Relaxed surfaces of Ta14Re16Ti4Bi4Na (P4/mmm)

Miller indices refer to the conventional cell with roughly a = 4.5 Å, c = 34.7 Å. A slab's termination, or an adsorbate's site, needn't be the most stable one. Unless it was free, the lattice is the bulk crystal's, which may come from another functional.

A (114) slab (16 Bi, 4 Na, 64 Re, 56 Ta and 16 Ti atoms), relaxed in r2SCAN with the first 58 atoms held:
156
Lattice="6.3929 0 0 0 36.8397 0 0 0 26.6215" pbc="T T F"
Re 1.598 6.548 11.175
Re 4.795 6.548 11.175
Bi 1.598 15.912 11.232
Bi 4.795 15.912 11.232
Ta 0 21.24 11.5
Ta 3.196 21.24 11.5
Re 1.598 26.262 11.654
Re 4.795 26.262 11.654
Na 3.196 12.873 11.812
Ta 0 31.293 11.812
Ta 3.196 31.293 11.812
Re 1.598 36.323 11.969
Re 4.795 36.323 11.969
Ta 0 4.506 12.124
Ta 3.196 4.506 12.124
Bi 1.598 9.834 12.391
Bi 4.795 9.834 12.391
Re 1.598 19.198 12.448
Re 4.795 19.198 12.448
Ta 0 24.215 12.601
Ta 3.196 24.215 12.601
Re 1.598 29.247 12.759
Re 4.795 29.247 12.759
Ta 0 34.278 12.917
Ta 3.196 34.278 12.917
Re 1.598 2.457 13.07
Re 4.795 2.457 13.07
Ti 0 7.349 13.176
Ti 3.196 7.349 13.176
Ti 0 17.287 13.446
Ti 3.196 17.288 13.446
Re 1.598 22.179 13.552
Re 4.795 22.179 13.552
Ta 0 27.198 13.705
Ta 3.196 27.198 13.705
Re 1.598 32.229 13.863
Re 4.795 32.229 13.863
Ta 0 0.421 14.02
Ta 3.196 0.421 14.02
Re 1.598 5.438 14.173
Re 4.795 5.438 14.173
Bi 1.598 14.802 14.23
Bi 4.795 14.802 14.23
Ta 0 20.131 14.498
Ta 3.196 20.131 14.498
Re 1.598 25.153 14.652
Re 4.795 25.153 14.652
Na 0 11.764 14.81
Ta 0 30.183 14.81
Ta 3.196 30.183 14.81
Re 1.598 35.214 14.967
Re 4.795 35.214 14.967
Ta 0 3.396 15.121
Ta 3.196 3.396 15.121
Bi 1.598 8.725 15.389
Bi 4.795 8.725 15.389
Re 1.598 18.089 15.446
Re 4.795 18.089 15.446
Ti 0 19.491 7.699
Ti 3.196 19.475 7.705
Re 1.599 24.397 7.77
Re 4.794 24.397 7.77
Bi 1.59 17.013 7.915
Bi 4.803 17.013 7.915
Ta 0 29.28 7.866
Ta 3.196 29.28 7.866
Re 1.598 34.411 8.09
Re 4.795 34.411 8.09
Ta 0 2.481 8.181
Ta 3.196 2.481 8.181
Bi 1.6 10.497 8.397
Bi 4.793 10.497 8.397
Re 1.601 7.581 8.458
Re 4.792 7.581 8.458
Ta 0 22.473 8.505
Ta 3.196 22.47 8.504
Na 0 13.756 8.637
Re 1.598 27.461 8.696
Re 4.795 27.461 8.696
Ta 0 32.474 8.814
Ta 3.196 32.474 8.814
Re 1.598 0.661 9.017
Re 4.795 0.661 9.017
Ta 0 5.624 9.106
Ta 3.196 5.622 9.107
Re 1.599 20.357 9.46
Re 4.794 20.357 9.46
Ta 0 25.362 9.588
Ta 3.196 25.361 9.588
Re 1.598 30.372 9.735
Re 4.795 30.372 9.735
Ta 0 35.394 9.894
Ta 3.196 35.394 9.894
Re 1.598 3.565 10.057
Re 4.795 3.565 10.057
Ti 0 8.521 10.095
Ti 3.196 8.526 10.097
Ti 0 18.373 10.375
Ti 3.196 18.37 10.372
Re 1.598 23.299 10.568
Re 4.794 23.299 10.568
Ta 0 28.31 10.73
Ta 3.196 28.31 10.73
Re 1.598 33.332 10.879
Re 4.795 33.332 10.879
Ta 0 1.511 11.044
Ta 3.196 1.511 11.044
Ta 0 23.126 15.577
Ta 3.196 23.125 15.577
Re 1.598 28.145 15.743
Re 4.795 28.145 15.743
Ta 0 33.167 15.892
Ta 3.196 33.167 15.892
Re 1.598 1.338 16.054
Re 4.795 1.338 16.054
Ti 0 6.267 16.25
Ti 3.196 6.264 16.247
Ti 0 16.111 16.524
Ti 3.196 16.116 16.526
Re 1.598 21.072 16.564
Re 4.795 21.072 16.564
Ta 0 26.082 16.728
Ta 3.196 26.082 16.728
Re 1.598 31.104 16.886
Re 4.795 31.104 16.886
Ta 0 36.115 17.033
Ta 3.196 36.114 17.033
Re 1.598 4.28 17.162
Re 4.795 4.28 17.162
Ta 0 19.015 17.515
Ta 3.196 19.012 17.515
Re 1.598 23.976 17.604
Re 4.794 23.976 17.604
Ta 0 29.002 17.808
Ta 3.196 29.002 17.808
Re 1.598 34.015 17.925
Re 4.795 34.015 17.925
Na 3.196 10.88 17.984
Ta 0 2.166 18.118
Ta 3.196 2.163 18.116
Bi 1.596 14.14 18.225
Bi 4.797 14.14 18.225
Re 1.596 17.056 18.163
Re 4.797 17.056 18.163
Ta 0 22.156 18.44
Ta 3.196 22.156 18.44
Re 1.598 27.065 18.532
Re 4.795 27.065 18.532
Bi 1.607 7.624 18.707
Bi 4.786 7.624 18.707
Ta 0 32.196 18.756
Ta 3.196 32.196 18.756
Re 1.597 0.239 18.852
Re 4.796 0.239 18.852
Ti 3.196 5.145 18.922
Ti 0 5.161 18.917
